Relaxed structures: amorphous SiO2/HfO2 with an oxide layer of 75% Ho and 25% Y

Each slab has the added oxide between SiO2 below and HfO2 above. Learned potentials melted, quenched and relaxed it. DFT then relaxed only its middle, for up to 12 steps.

A slab (Hf24Ho6O108Si24Y2), relaxed in r2SCAN:
164
Lattice="10.5 0 0 0 10.5 0 0 0 29" pbc="T T F"
O 6.786 10.088 5.105
O 1.712 0.873 5.233
O 9.535 0.22 5.31
O 4.285 0.281 5.298
O 4.627 8.132 5.364
O 4.343 5.45 5.612
O 7.779 2.079 5.664
O 3.583 2.873 5.657
O 2.183 6.984 5.68
Si 5.308 9.598 5.716
Si 8.001 0.454 5.843
Si 3.167 1.306 5.866
Si 0.483 0.132 6.045
O 9.868 6.897 5.989
Si 3.774 6.914 6.076
O 8.024 4.979 6.256
O 0.832 9.074 6.318
Si 4.42 4.039 6.44
Si 0.841 7.464 6.467
Si 7.532 3.424 6.588
O 5.934 3.531 6.646
Si 8.569 6.41 6.879
O 7.524 7.674 7.121
O 5.565 9.463 7.313
O 7.997 10.326 7.372
O 0.487 0.898 7.492
O 3.092 1.121 7.471
O 3.866 6.94 7.72
O 8.294 2.97 7.94
Si 7.041 9.083 7.874
O 3.903 4.361 7.954
O 1.005 6.893 7.991
Si 1.804 0.98 8.436
O 9.058 6.115 8.389
Si 3.947 5.738 8.827
Si 10.264 6.933 9.101
O 1.988 10.106 9.264
O 1.674 2.261 9.375
Si 8.358 3.363 9.519
O 9.602 8.353 9.516
O 7.093 9.008 9.469
O 5.274 5.835 9.761
O 9.919 3.612 9.857
O 2.752 5.596 9.879
O 7.536 4.658 10.046
O 7.747 2.16 10.433
Si 0.653 2.799 10.477
O 0.392 6.376 10.485
Si 8.334 8.756 10.507
Si 2.233 9.536 10.749
Si 6.106 4.905 10.8
O 2.623 7.972 10.766
Si 1.949 6.521 10.905
O 5.444 3.385 10.971
O 8.79 10.149 11.235
O 0.03 1.619 11.361
O 1.564 3.715 11.42
O 5.785 0.749 11.454
Si 6.483 2.184 11.452
O 0.836 9.589 11.535
O 3.344 10.409 11.477
O 7.88 7.738 11.628
Si 10.174 0.144 11.866
O 6.23 5.461 12.31
Si 4.671 0.032 12.403
O 2.057 6.004 12.469
Si 1.524 4.496 12.806
O 5.159 9.113 12.945
O 6.844 2.642 12.983
Ho 6.505 7.496 13.212
O 10.208 0.252 13.48
O 0.079 4.326 13.523
O 4.274 1.102 13.59
O 2.487 3.779 13.916
Y 8.311 4.037 13.902
Ho 4.773 3.274 14.017
O 10.142 8.052 13.992
Si 0.195 9.515 14.45
O 8.189 5.981 14.747
O 1.812 9.463 14.667
O 4.907 6.373 14.851
O 9.414 2.809 15.309
Hf 0.848 3.281 15.28
O 7.148 8.064 15.436
Ho 3.297 0.407 15.484
O 6.333 3.978 15.507
Ho 2.987 7.451 15.479
Hf 9.207 7.617 15.732
O 9.691 9.782 15.742
O 4.078 2.504 15.879
Hf 6.459 6.007 16.036
O 4.178 9.03 16.01
O 1.371 1.537 16.186
O 6.321 0.861 16.335
O 1.05 4.813 16.391
Ho 8.506 1.113 16.457
O 0.676 7.709 16.529
Hf 5.639 2.603 17.146
Y 6.109 9.125 17.078
O 8.493 6.604 17.419
O 5.726 6.831 17.63
O 7.576 2.915 17.711
O 2.765 6.766 17.728
O 8.044 9.907 17.774
O 2.594 10.18 17.836
Hf 1.247 1.236 18.206
O 1.989 3.151 18.309
Hf 1.33 5.161 18.334
Hf 1.4 8.366 18.265
O 9.806 1.666 18.358
O 4.886 4.119 18.424
O 4.697 1.475 18.729
O 10.056 4.529 19.008
O 0.277 9.904 18.96
O 5.207 8.918 19.114
O 0.363 6.905 19.154
Ho 4.337 6.76 19.282
Hf 8.607 3.135 19.353
Hf 8.892 6.448 19.358
Hf 3.612 3.134 19.515
Hf 3.85 10.202 19.526
Hf 8.863 10.151 19.49
O 2.702 4.991 19.939
O 2.708 8.443 19.932
O 2.429 1.318 20.008
O 7.699 4.899 19.982
O 8.148 8.292 19.968
O 7.847 1.337 20.058
O 3.829 3.128 21.638
O 9.08 3.124 21.635
O 3.829 6.626 21.637
O 9.078 6.623 21.635
O 3.829 10.125 21.637
O 9.078 10.122 21.636
O 1.3 3.124 21.834
O 6.551 3.123 21.832
O 1.301 6.625 21.832
O 6.55 6.623 21.831
O 1.301 10.126 21.833
O 6.55 10.124 21.831
Hf 2.413 1.375 22.121
Hf 7.663 1.373 22.117
Hf 2.414 4.877 22.121
Hf 7.664 4.873 22.117
Hf 2.415 8.376 22.12
Hf 7.663 8.374 22.118
Hf 5.078 3.124 23.223
Hf 10.326 3.123 23.221
Hf 5.077 6.623 23.221
Hf 10.326 6.623 23.221
Hf 5.077 10.123 23.222
Hf 10.327 10.123 23.222
O 0.972 1.373 23.645
O 3.78 1.377 23.596
O 6.222 1.373 23.644
O 9.029 1.376 23.593
O 0.97 4.874 23.643
O 3.78 4.88 23.597
O 6.222 4.872 23.643
O 9.03 4.875 23.594
O 0.972 8.374 23.645
O 3.78 8.376 23.596
O 6.223 8.373 23.641
O 9.029 8.374 23.593

A slab (Hf24Ho6O108Si24Y2), relaxed in r2SCAN:
164
Lattice="10.5 0 0 0 10.5 0 0 0 29" pbc="T T F"
O 10.209 9.089 5.22
O 7.659 10.104 5.211
O 9.969 1.146 5.308
O 5.818 1.536 5.325
O 5.078 9.391 5.285
O 4.571 6.675 5.402
O 2.568 8.235 5.421
O 1.618 2.688 5.571
Si 9.177 10.267 5.741
Si 6.171 0 5.787
O 4.926 4.071 5.772
O 2.42 5.132 5.812
Si 4.148 8.184 5.875
Si 1.2 8.951 5.935
O 1.77 10.483 5.947
O 7.561 3.459 5.96
Si 0.911 1.338 6.077
Si 6.017 2.934 6.165
Si 4.015 5.354 6.19
Si 1.333 4.062 6.406
O 10.188 4.301 6.412
Si 8.727 3.839 7.049
O 0.701 8.116 7.239
O 6.209 0.022 7.417
O 9.097 10.41 7.381
O 4.386 8.223 7.498
O 0.667 1.459 7.677
O 5.759 2.565 7.735
O 4.184 5.686 7.799
O 1.819 3.884 7.927
O 8.077 5.046 7.911
O 8.884 2.545 8.023
Si 9.695 1.157 8.267
Si 5.887 1.155 8.526
Si 4.749 7.035 8.558
O 6.361 6.863 8.768
Si 0.97 7.788 8.774
O 1.474 6.231 9.023
O 4.463 0.825 9.226
Si 7.272 5.59 9.176
Si 1.92 4.687 9.362
O 10.008 7.863 9.433
O 1.993 8.782 9.496
O 9.671 0.792 9.814
O 6.827 1.601 9.805
O 6.464 4.333 9.798
O 4.142 7.386 10.005
O 3.225 4.492 10.272
O 8.293 6.035 10.335
O 2.217 1.554 10.442
O 0.792 3.891 10.366
Si 6.938 3.034 10.646
Si 3.682 0.84 10.656
Si 9.238 7.285 10.713
Si 3.039 8.377 10.703
O 8.565 3.044 10.992
O 3.673 9.796 11.134
Si 9.275 1.577 11.156
O 8.34 8.553 11.156
Si 1.445 2.676 11.306
O 4.296 1.647 11.882
O 0.12 1.946 11.944
O 10.192 6.681 11.858
O 8.335 0.634 12.046
O 6.206 3.133 12.042
O 2.35 7.73 11.977
Y 4.143 4.019 12.221
Si 8.27 9.518 12.426
O 2.006 3.34 12.678
Ho 10.033 4.589 12.684
O 6.898 9.504 13.209
Ho 5.908 1.118 13.373
Ho 0.782 7.898 13.37
O 9.478 9.2 13.476
O 8.543 5.374 13.873
O 4.315 5.058 14.128
O 9.871 2.953 14.413
O 0.61 5.829 14.409
O 7.032 2.633 14.524
O 4.322 1.878 14.769
O 1.488 0.144 15.091
Ho 1.391 2.267 15.145
Si 8.471 2.629 15.238
O 1.97 8.05 15.183
O 6.11 0.009 15.27
Y 8.031 9.52 15.32
Hf 9.393 5.696 15.543
Ho 2.803 6.007 15.548
Ho 5.067 3.724 15.678
O 2.632 3.866 15.793
O 8.577 7.403 15.986
O 8.659 1.226 16.07
Si 1.907 9.427 16.068
O 8.423 3.975 16.205
Hf 4.649 0.619 16.416
O 3.402 9.659 16.654
O 4.247 5.285 17.188
O 0.891 9.237 17.302
O 1.172 2.478 17.45
O 4.076 2.357 17.468
O 1.594 5.731 17.514
O 8.151 9.415 17.494
O 6.581 2.599 17.636
O 6.732 5.96 17.796
O 5.895 10.398 17.805
Hf 2.657 3.933 17.887
O 9.332 5.643 18.02
Hf 7.912 0.854 18.121
Hf 8.116 7.529 18.14
Hf 7.818 4.183 18.187
O 8.994 2.733 18.77
O 9.658 0.397 19.043
Hf 5.156 5.892 19.106
O 4.301 7.662 19.055
Hf 0.538 6.115 19.186
Hf 0.541 9.405 19.247
Hf 0.333 2.148 19.257
Hf 5.203 2.301 19.331
O 9.709 7.789 19.266
O 4.06 4.104 19.446
Hf 5.162 9.421 19.407
O 1.279 4.13 19.618
O 4.2 0.646 19.683
O 6.821 7.885 19.669
O 1.551 0.62 19.776
O 6.862 0.873 19.827
O 6.653 4.218 19.793
O 1.64 7.686 19.774
O 0.349 2.444 21.404
O 5.6 2.446 21.408
O 0.354 5.947 21.406
O 5.603 5.945 21.407
O 0.352 9.449 21.406
O 5.603 9.447 21.408
O 2.878 2.446 21.605
O 8.128 2.445 21.603
O 2.881 5.944 21.604
O 8.131 5.945 21.601
O 2.881 9.446 21.604
O 8.129 9.446 21.61
Hf 1.767 0.695 21.889
Hf 7.017 0.695 21.893
Hf 1.767 4.195 21.89
Hf 7.017 4.195 21.89
Hf 1.769 7.695 21.89
Hf 7.018 7.695 21.892
Hf 4.353 2.445 22.995
Hf 9.604 2.444 22.991
Hf 4.355 5.944 22.994
Hf 9.603 5.944 22.991
Hf 4.354 9.445 22.993
Hf 9.607 9.444 22.994
O 0.402 0.696 23.363
O 3.209 0.696 23.416
O 5.651 0.697 23.366
O 8.461 0.697 23.419
O 0.399 4.195 23.361
O 3.208 4.196 23.419
O 5.65 4.194 23.364
O 8.459 4.195 23.414
O 0.401 7.696 23.362
O 3.211 7.696 23.416
O 5.651 7.693 23.364
O 8.46 7.692 23.418

A slab (Hf24Ho6O108Si24Y2), relaxed in r2SCAN:
164
Lattice="10.5 0 0 0 10.5 0 0 0 30" pbc="T T F"
O 7.376 3.233 5.318
O 6.539 0.26 5.726
Si 7.037 1.801 6.103
O 9.09 5.178 6.218
O 6.461 5.6 6.272
Si 7.638 4.477 6.359
O 8.537 1.467 6.631
O 4.227 7.091 6.732
O 10.352 9.984 6.687
O 5.668 2.308 6.843
O 6.605 8.215 6.79
O 0.634 2.072 6.911
O 10.481 7.232 6.946
Si 6.073 9.755 6.942
Si 5.798 6.813 7.101
O 4.453 9.65 7.079
Si 9.944 0.983 7.217
O 2.06 8.692 7.213
O 3.15 3.108 7.308
O 0.946 4.693 7.32
Si 10.15 5.696 7.343
Si 3.575 8.362 7.549
Si 0.469 8.68 7.463
Si 1.544 3.213 7.649
O 7.687 3.846 7.857
Si 4.573 2.698 7.969
O 6.627 10.364 8.358
O 5.784 6.479 8.708
O 9.738 0.863 8.818
O 9.519 5.755 8.836
O 4.537 1.378 8.925
O 5.279 3.87 8.883
O 0.088 8.867 9.045
O 3.736 7.984 9.138
O 1.504 2.949 9.236
Si 6.876 3.673 9.241
Si 5.978 0.838 9.49
O 6.965 2.117 9.762
Si 4.598 6.767 9.812
Si 10.467 10.314 9.916
O 3.675 5.501 10.247
O 1.417 0.609 10.323
O 7.671 4.521 10.333
Si 8.846 5.66 10.299
Si 1.694 2.179 10.608
O 5.779 0.027 10.855
O 8.064 6.924 10.943
O 5.392 7.278 11.121
O 3.091 2.856 11.152
O 10.058 5.236 11.24
O 9.727 10.097 11.292
Si 3.385 4.461 11.503
O 0.518 2.808 11.602
Si 6.795 7.297 11.889
Si 0.519 4.382 12.213
O 1.989 4.989 12.161
Si 6.452 10.294 12.298
O 7.118 8.801 12.393
O 4.574 4.555 12.537
Ho 8.833 2.465 12.578
O 7.704 0.67 12.674
O 7.317 3.66 13.074
O 6.603 6.492 13.305
Ho 9.309 9.635 13.446
O 5.355 10.395 13.452
O 10.215 4.176 13.561
O 0.806 9.969 14.02
Hf 5.785 4.255 14.05
O 8.981 7.339 14.191
O 9.43 1.467 14.371
O 3.206 0.565 14.466
Si 4.768 0.868 14.594
O 5.144 2.421 14.567
Si 7.539 6.802 14.663
Si 1.768 0.201 15.028
O 7.666 5.303 15.295
Y 10.092 5.44 15.375
O 1.253 1.716 15.594
O 1.56 5.195 15.582
Si 10.122 1.962 15.712
O 4.986 5.056 15.744
O 8.744 9.593 15.677
O 6.75 7.565 15.87
O 5.337 0.393 16.055
O 9.599 3.361 16.355
O 1.781 9.82 16.414
Ho 6.965 9.558 16.777
Y 3.095 5.141 16.907
O 9.874 1.028 17.064
O 3.619 7.319 17.08
O 0.036 7.421 17.118
Hf 10.091 9.405 17.128
O 6.749 3.395 17.241
Ho 6.437 5.58 17.171
O 3.545 2.887 17.37
Hf 5.318 1.985 17.48
O 7.175 0.98 17.927
Hf 2.897 8.777 17.991
Ho 1.813 1.584 18.063
Hf 8.5 2.499 18.075
O 3.714 0.288 18.265
O 8.645 5.675 18.447
O 8.484 9.141 18.361
O 1.319 4.963 18.706
O 0.937 10.03 18.701
Hf 0.046 6.468 18.849
O 4.767 5.171 18.853
O 0.036 2.563 19.14
O 4.536 8.687 19.328
O 1.831 7.664 19.393
O 5.208 1.982 19.586
O 7.881 3.342 19.702
O 2.646 2.553 20.011
Hf 4.524 0.059 20.138
O 6.968 7.173 20.146
Hf 4.399 3.712 20.283
Hf 1.072 3.759 20.319
Hf 7.993 5.159 20.302
O 9.842 7.702 20.295
Ho 4.771 6.812 20.41
Hf 8.055 8.9 20.368
Hf 0.876 9.139 20.497
O 9.941 5.035 20.862
O 2.711 10.144 20.93
O 6.391 10.068 20.85
O 9.675 10.142 20.946
O 6.039 4.915 21.007
O 2.939 5.019 20.956
O 1.04 3.607 22.565
O 4.534 3.608 22.564
O 8.037 3.613 22.559
O 1.034 8.859 22.562
O 4.543 8.86 22.56
O 8.033 8.861 22.562
O 8.037 0.889 22.747
O 1.036 0.884 22.762
O 4.539 0.884 22.756
O 1.039 6.133 22.757
O 4.537 6.136 22.753
O 8.036 6.136 22.755
Hf 2.787 5.019 23.05
Hf 6.286 5.02 23.045
Hf 9.786 5.022 23.045
Hf 2.786 10.271 23.045
Hf 6.289 10.268 23.044
Hf 9.784 10.271 23.046
Hf 1.036 2.357 24.149
Hf 4.538 2.353 24.147
Hf 8.037 2.355 24.141
Hf 1.037 7.605 24.145
Hf 4.538 7.605 24.145
Hf 8.036 7.605 24.146
O 2.786 3.647 24.523
O 6.285 3.646 24.515
O 9.785 3.648 24.516
O 2.787 8.898 24.514
O 6.286 8.897 24.52
O 9.781 8.898 24.517
O 2.788 1.206 24.573
O 6.291 1.204 24.57
O 9.782 1.207 24.572
O 2.788 6.457 24.573
O 6.285 6.455 24.572
O 9.786 6.457 24.571

A slab (Hf24Ho6O108Si24Y2), relaxed in r2SCAN:
164
Lattice="10.5 0 0 0 10.5 0 0 0 29" pbc="T T F"
O 6.931 1.698 5.048
O 6.355 4.455 5.278
O 7.755 9.486 5.272
O 8.863 3.273 5.397
O 6.727 7.056 5.547
O 9.401 7.14 5.635
Si 7.271 3.165 5.692
Si 6.895 0.259 5.85
O 0.881 2.665 5.885
Si 8.002 7.991 5.934
O 5.298 10.439 5.852
O 4.234 6.1 5.962
Si 5.842 5.8 6.093
O 1.516 6.285 6.101
O 3.029 1.208 6.47
Si 10.006 3.238 6.534
O 3.01 3.944 6.492
Si 10.464 6.344 6.641
Si 2.876 5.554 6.686
Si 2.219 2.569 6.804
O 10.113 4.796 6.98
Si 4.367 0.51 7.055
O 7.133 3.147 7.305
O 7.339 0.576 7.408
O 8.03 8.326 7.518
O 6.109 5.636 7.68
O 9.803 2.257 7.853
O 5.075 1.674 7.958
O 4.183 9.731 8.017
O 10.271 7.116 8.065
Si 6.678 1.872 8.175
O 2.779 5.827 8.286
O 1.797 2.549 8.384
Si 8.895 7.682 8.723
Si 0.34 2.855 9.015
Si 6.311 6.331 9.134
O 5.452 7.696 9.092
O 0.437 4.509 9.198
Si 4.378 8.868 9.329
O 7.904 6.599 9.398
O 2.845 8.341 9.478
Si 1.889 5.162 9.577
O 7.073 1.977 9.711
O 9.386 8.809 9.767
O 5.829 5.439 10.383
O 0.28 2.299 10.512
O 1.585 6.4 10.624
O 2.362 4.029 10.676
O 4.755 9.616 10.714
Si 2.258 7.866 10.865
Si 6.513 2.028 11.242
Si 9.897 8.935 11.294
O 4.964 1.909 11.459
O 1.011 8.672 11.479
Si 1.182 3.219 11.561
O 6.987 3.53 11.819
Si 6.013 4.914 11.919
O 9.675 10.407 11.865
O 3.402 7.812 12.001
O 7.289 0.932 12.135
O 9.264 7.717 12.144
Si 4.565 8.993 12.22
O 0.147 4.218 12.338
O 1.951 2.298 12.618
O 4.612 4.655 12.614
O 5.93 8.351 12.729
Ho 0.463 6.277 12.85
O 7.007 5.742 12.915
Si 8.586 0.445 12.973
Ho 4.122 2.712 13.233
O 3.861 10.101 13.202
Hf 7.635 7.697 13.559
O 9.242 1.779 13.653
Y 8.34 3.895 13.781
O 8.239 9.639 13.858
O 9.319 6.075 14.135
Ho 0.882 1.855 14.534
O 6.04 3.079 14.616
O 1.543 5.845 14.606
Si 3.53 9.91 14.817
O 3.688 8.34 15.13
O 2.896 2.617 15.151
O 1.983 10.329 15.23
O 7.043 7.347 15.391
O 4.581 0.412 15.511
O 0.377 3.732 15.665
O 8.219 4.598 15.827
O 0.372 7.761 15.83
Ho 6.062 5.253 15.913
O 10.266 0.741 16.031
Hf 9.983 5.67 16.037
Hf 2.486 6.978 15.956
O 7.495 0.781 16.092
O 3.771 5.432 16.109
Hf 5.822 1.796 16.178
Hf 2.294 4.017 16.393
Hf 0.657 9.486 16.724
Si 8.884 0.689 16.889
O 5.727 3.555 17.267
O 1.367 5.677 17.337
Ho 7.371 8.171 17.342
O 9.087 9.635 17.405
O 9.005 6.641 17.647
O 2.259 8.246 17.583
O 6.039 6.452 17.716
O 8.946 1.877 17.957
O 5.492 1.273 18.175
O 2.329 3.254 18.221
O 1.029 10.165 18.634
O 5.91 8.901 18.903
Hf 5.673 3.26 19.234
Ho 2.127 1.412 19.416
O 7.628 4.457 19.44
O 10.304 4.519 19.474
O 4.486 4.871 19.479
Y 2.004 5.134 19.5
Hf 5.471 6.675 19.543
Hf 2.027 8.613 19.505
Hf 9.028 2.865 19.614
Hf 9.034 6.052 19.554
Hf 5.323 0.089 19.718
O 3.447 10.049 19.738
O 0.467 7.24 20.028
O 3.57 7.299 20.038
O 7.393 7.154 20.128
O 7.164 2.006 20.152
O 0.275 2.069 20.208
O 4.124 2.101 20.155
O 2.063 0.681 21.765
O 5.566 0.682 21.765
O 9.062 0.676 21.762
O 2.058 5.93 21.763
O 5.564 5.932 21.76
O 9.067 5.925 21.761
O 2.064 3.207 21.954
O 5.563 3.208 21.951
O 9.063 3.201 21.957
O 2.064 8.456 21.954
O 5.563 8.458 21.952
O 9.065 8.453 21.954
Hf 0.314 2.088 22.246
Hf 3.813 2.091 22.246
Hf 7.312 2.088 22.247
Hf 0.313 7.336 22.247
Hf 3.812 7.342 22.244
Hf 7.312 7.34 22.242
Hf 2.063 4.674 23.345
Hf 5.564 4.675 23.342
Hf 9.064 4.673 23.345
Hf 2.064 9.924 23.347
Hf 5.564 9.925 23.345
Hf 9.063 9.922 23.345
O 0.311 0.713 23.717
O 3.814 0.716 23.717
O 7.314 0.715 23.721
O 0.311 5.964 23.722
O 3.812 5.966 23.713
O 7.313 5.967 23.713
O 0.315 3.523 23.772
O 3.814 3.525 23.771
O 7.31 3.526 23.772
O 0.314 8.773 23.773
O 3.815 8.774 23.773
O 7.312 8.774 23.768

A slab (Hf24Ho6O108Si24Y2), relaxed in r2SCAN:
164
Lattice="10.5 0 0 0 10.5 0 0 0 29" pbc="T T F"
O 0.493 5.216 5.073
O 2.573 7.153 5.261
O 10.473 7.84 5.516
O 10.097 2.412 5.676
Si 1.056 6.641 5.699
O 5.292 7.533 5.781
O 3.752 9.564 5.813
O 7.954 8.522 5.926
Si 0.107 3.94 6.065
O 7.368 5.939 6.141
Si 3.743 7.962 6.113
O 5.491 1.182 6.279
Si 6.806 7.455 6.396
O 10.063 10.273 6.403
Si 9.496 8.738 6.468
O 2.925 1.389 6.552
Si 4.159 0.345 6.705
O 8.011 1.134 6.813
Si 9.605 1.288 6.785
O 1.523 3.655 6.769
O 6.892 3.44 6.933
O 9.396 4.462 7.003
Si 6.64 1.864 7.21
Si 7.82 4.749 7.166
O 1.114 6.364 7.291
Si 2.595 2.684 7.442
O 3.295 7.754 7.677
O 3.906 3.559 7.762
O 6.683 7.696 8.008
O 9.544 8.254 8.029
O 5.128 5.672 8.23
O 4.412 10.347 8.241
O 10.08 1.79 8.279
Si 2.109 6.927 8.423
O 7.615 5.301 8.685
O 6.284 1.548 8.776
O 2.072 2.208 8.879
Si 4.027 4.717 8.883
Si 6.416 6.373 8.893
O 2.735 5.714 9.256
Si 0.701 1.56 9.43
Si 5.206 0.562 9.497
O 1.215 7.75 9.486
Si 10.057 7.931 9.527
O 1.118 0.148 10.077
O 9.427 6.621 10.202
O 4.243 4.126 10.329
O 6.117 10.028 10.346
O 6.19 6.736 10.421
O 4.162 1.252 10.47
O 9.786 9.077 10.622
O 0.386 2.489 10.706
O 9.135 4.314 11.198
Ho 3.103 2.73 11.415
Si 0.578 9.742 11.36
Si 9.218 5.868 11.623
O 4.227 8.815 11.664
Y 3.06 7.158 11.805
Si 5.634 9.555 11.824
Si 9.909 3.091 11.851
Si 6.42 6.889 12.035
O 1.567 8.759 12.132
O 7.848 6.192 12.395
O 6.685 8.446 12.372
O 0.095 0.24 12.541
O 8.868 2.127 12.588
O 0.023 6.067 12.605
O 5.082 6.284 12.702
O 2.52 5.139 12.794
O 5.637 0.307 12.869
O 4.652 2.898 12.931
O 0.517 3.535 12.946
O 3.022 0.995 13.289
Si 1.026 5.024 13.425
Si 9.424 0.904 13.535
Si 4.583 1.37 13.506
O 8.322 10.367 13.889
Ho 4.436 4.719 14.248
Ho 1.489 10.299 14.416
O 10.427 1.422 14.713
O 5.103 1.442 15.041
O 0.896 5.014 15.013
O 0.559 8.501 15.132
O 3.307 6.351 15.216
O 5.279 9.007 15.246
Ho 6.88 10.457 15.408
O 5.899 5.719 15.493
O 8.935 5.572 15.685
Ho 9.819 3.422 15.87
O 3.452 3.539 15.989
Hf 4.818 7.355 16.019
Hf 9.712 7.399 16.048
O 7.997 1.974 16.084
O 2.627 0.139 16.315
O 8.112 8.601 16.311
Hf 3.872 1.705 16.649
Y 2.236 5.277 16.895
Ho 7.279 5.329 17.136
O 5.615 0.672 17.434
O 0.81 3.611 17.437
O 0.759 7.223 17.485
O 5.993 3.544 17.691
O 3.489 7.574 17.663
Hf 1.927 9.154 17.747
O 0.267 10.225 17.681
O 6.043 7.155 17.755
O 8.733 3.805 17.874
Hf 7.452 2.058 17.976
O 8.72 6.826 18.096
O 7.973 0.036 18.199
Hf 7.562 8.588 18.296
O 3.756 2.065 18.674
O 3.624 5.226 18.835
O 3.265 9.862 18.977
Hf 10.356 3.42 19.205
Hf 9.839 0.163 19.336
Hf 4.902 0.272 19.301
Hf 4.843 3.67 19.299
Hf 4.707 6.93 19.27
Hf 10.293 7.166 19.336
O 8.894 1.954 19.442
O 1.042 8.729 19.722
O 8.956 8.764 19.708
O 5.927 8.886 19.662
O 0.845 1.775 19.8
O 6.117 1.938 19.819
O 0.587 5.334 19.751
O 6.037 5.422 19.776
O 4.922 0.111 21.428
O 10.172 0.108 21.424
O 4.922 3.615 21.43
O 10.174 3.609 21.42
O 4.921 7.111 21.431
O 10.171 7.108 21.421
O 2.202 0.107 21.628
O 7.452 0.107 21.614
O 2.203 3.606 21.624
O 7.452 3.607 21.616
O 2.202 7.109 21.626
O 7.449 7.105 21.622
Hf 1.089 1.857 21.91
Hf 6.337 1.857 21.906
Hf 1.09 5.357 21.906
Hf 6.335 5.355 21.913
Hf 1.088 8.857 21.909
Hf 6.337 8.857 21.908
Hf 3.676 0.107 23.016
Hf 8.923 0.105 23.006
Hf 3.675 3.607 23.017
Hf 8.925 3.605 23.005
Hf 3.675 7.107 23.018
Hf 8.926 7.104 23.007
O 2.529 1.857 23.441
O 4.972 1.86 23.382
O 7.779 1.855 23.429
O 10.22 1.86 23.38
O 2.529 5.358 23.437
O 4.972 5.358 23.392
O 7.779 5.353 23.435
O 10.221 5.355 23.377
O 2.53 8.858 23.441
O 4.974 8.86 23.387
O 7.78 8.858 23.43
O 10.221 8.854 23.38

A slab (Hf24Ho6O108Si24Y2), relaxed in r2SCAN:
164
Lattice="10.5 0 0 0 10.5 0 0 0 29" pbc="T T F"
O 1.396 0.926 5.159
O 4.021 1.155 5.201
O 2.792 8.955 5.206
O 6.609 2.054 5.354
O 0.823 3.657 5.464
Si 2.76 0.124 5.619
O 9.337 1.757 5.606
O 4.731 3.863 5.729
O 4.261 6.503 5.656
Si 0.438 2.083 5.849
Si 5.057 2.26 5.887
Si 2.963 7.455 6.037
O 1.676 6.366 6.053
O 9.622 5.495 6.266
Si 7.914 2.068 6.359
Si 0.707 5.04 6.403
Si 5.08 5.308 6.454
O 6.716 5.609 6.467
Si 8.201 5.135 7.036
O 8.079 3.522 7.064
O 2.84 0.066 7.238
O 0.707 1.94 7.431
O 5.08 1.998 7.5
O 3.342 8.028 7.514
O 7.493 1.018 7.55
O 5.368 9.921 7.813
O 1.086 4.467 7.915
O 4.499 5.243 7.983
Si 3.788 9.513 8.007
Si 6.01 0.874 8.229
O 8.447 5.785 8.493
Si 0.792 3.009 8.634
O 9.291 8.161 9.18
O 2.079 2.743 9.625
O 10.038 3.313 9.64
Si 4.574 4.995 9.583
O 3.463 9.719 9.591
Si 8.926 6.67 9.714
O 8.885 0.191 9.936
O 6.319 0.997 9.867
O 4.842 3.486 10.038
O 5.419 6.318 10.043
O 0.837 9.674 10.147
Si 9.764 9.344 10.202
O 3.07 5.219 10.344
O 10.27 5.95 10.253
Si 2.434 3.795 10.839
Si 10.106 4.461 10.835
Si 2.341 9.464 10.804
Si 7.711 0.825 10.866
O 7.833 6.386 10.851
Ho 4.362 1.587 11.215
Si 6.311 6.498 11.417
O 2.447 8.069 11.548
O 8.202 2.136 11.61
O 1.024 4.191 11.58
O 9.262 8.72 11.614
O 2.738 0.131 11.869
O 9.008 4.411 11.988
O 6.497 8.007 12.03
O 7.303 10.317 12.043
O 3.077 3.098 12.134
Si 7.826 8.835 12.403
O 5.478 5.667 12.477
Ho 3.384 6.396 12.537
O 5.434 1.653 12.897
Si 8.625 3.106 12.889
O 9.895 2.752 13.808
O 7.3 3.328 13.794
Y 1.518 3.404 13.847
O 4.031 7.936 13.855
O 8.38 8.444 13.885
O 2.098 5.474 14.005
Y 2.525 9.545 14.024
O 10.134 0.08 14.233
Si 6.242 2.126 14.18
O 0.68 8.193 14.155
Si 9.857 9.035 14.493
O 7.08 0.959 14.872
O 3.075 1.065 14.851
O 5.203 2.762 15.323
O 9.656 5.863 15.358
Ho 1.037 6.552 15.651
Hf 4.698 7.416 15.694
Si 3.688 2.221 15.77
O 2.595 3.448 15.783
O 5.931 5.853 15.846
Ho 7.89 6.857 15.838
Ho 8.834 0.895 15.884
O 2.748 8.441 16.008
O 6.157 8.613 16.009
O 9.398 8.934 16.058
O 8.195 2.546 17.286
O 3.884 2.128 17.385
Ho 6.149 3.967 17.388
O 0.72 2.516 17.692
O 0.886 5.073 17.656
O 8.016 5.174 17.659
O 4.421 7.613 17.73
O 0.789 7.702 17.692
O 7.925 10.38 17.748
O 4.162 4.872 17.79
O 7.896 7.798 17.843
O 0.84 10.244 17.798
O 4.361 10.117 17.873
Hf 2.485 3.701 18.018
Hf 2.579 8.947 18.014
Hf 9.625 3.781 18.075
Hf 6.12 8.986 18.09
Hf 9.654 8.956 18.171
O 6.044 2.276 18.968
Hf 4.331 1.108 19.23
Hf 7.777 1.251 19.245
Hf 0.83 1.145 19.282
Hf 4.374 6.258 19.289
Hf 0.867 6.385 19.305
Hf 7.818 6.374 19.333
O 2.596 2.304 19.501
O 9.507 2.341 19.528
O 2.611 7.508 19.456
O 6.085 7.556 19.547
O 6.131 5.033 19.632
O 9.633 7.517 19.61
O 2.518 4.986 19.733
O 9.626 4.996 19.723
O 2.564 10.279 19.718
O 6.148 10.327 19.733
O 9.604 10.29 19.743
O 0.839 0.914 21.397
O 4.349 0.914 21.399
O 7.839 0.915 21.4
O 0.843 6.165 21.397
O 4.347 6.163 21.398
O 7.841 6.165 21.398
O 0.843 3.634 21.586
O 4.346 3.633 21.588
O 7.848 3.635 21.59
O 0.839 8.886 21.601
O 4.343 8.885 21.598
O 7.837 8.884 21.599
Hf 2.595 4.748 21.875
Hf 9.595 4.749 21.877
Hf 6.096 4.751 21.875
Hf 2.591 9.996 21.882
Hf 6.091 10.001 21.887
Hf 9.588 9.998 21.884
Hf 0.842 2.162 22.98
Hf 4.343 2.162 22.982
Hf 7.843 2.163 22.984
Hf 0.84 7.408 22.987
Hf 4.342 7.409 22.987
Hf 7.838 7.409 22.988
O 2.591 0.863 23.354
O 6.092 0.866 23.363
O 9.589 0.863 23.356
O 2.592 3.304 23.4
O 6.094 3.309 23.401
O 9.596 3.307 23.406
O 2.591 6.109 23.353
O 6.092 6.111 23.357
O 9.592 6.111 23.355
O 2.591 8.552 23.409
O 6.088 8.556 23.416
O 9.587 8.553 23.411
